Relaxed point defects in Zr2CuGeSi3 (Cmcm)

Each is one defect in a periodic cell, named by the atoms that it adds and removes. Nearby atoms may have rearranged, and its site needn't be the most stable one. Unless it was free, the lattice is the bulk crystal's, which may come from another functional.

One interstitial O atom (Cu4Ge4OSi12Zr8), relaxed in r2SCAN with the lattice free:
29
Lattice="0 0 -7.4217 3.7593 -0.0035 11.1326 1.8947 -16.7371 0.0001" pbc="T T T"
Zr 1.865 -15.248 -6.467
Si 2.156 -13.316 -4.6
O 1.808 -11.703 -4.6
Cu 1.849 -8.358 -4.6
Zr 1.849 -5.942 -2.751
Zr 1.865 -15.248 -2.734
Si 1.843 -9.709 -2.694
Si 3.752 -16.049 -0.889
Si 1.984 -13.012 -0.889
Cu 1.845 -8.24 -0.889
Ge 1.856 -3.788 -0.889
Si 1.843 -9.709 0.915
Ge 3.791 -13.079 0.958
Cu 3.724 -8.291 0.965
Zr 1.849 -5.942 0.972
Si 1.853 -0.848 0.966
Si 3.734 -16.053 2.821
Zr 3.804 -10.822 2.821
Si 3.721 -6.787 2.821
Ge 1.856 -3.785 2.821
Ge 3.791 -13.079 4.685
Cu 3.724 -8.291 4.678
Si 3.727 -3.805 4.677
Si 1.853 -0.848 4.677
Zr 3.651 -10.77 6.532
Si 3.735 -6.788 6.532
Zr 3.73 -1.62 6.532
Si 3.727 -3.805 8.387
Zr 3.734 -1.614 10.243
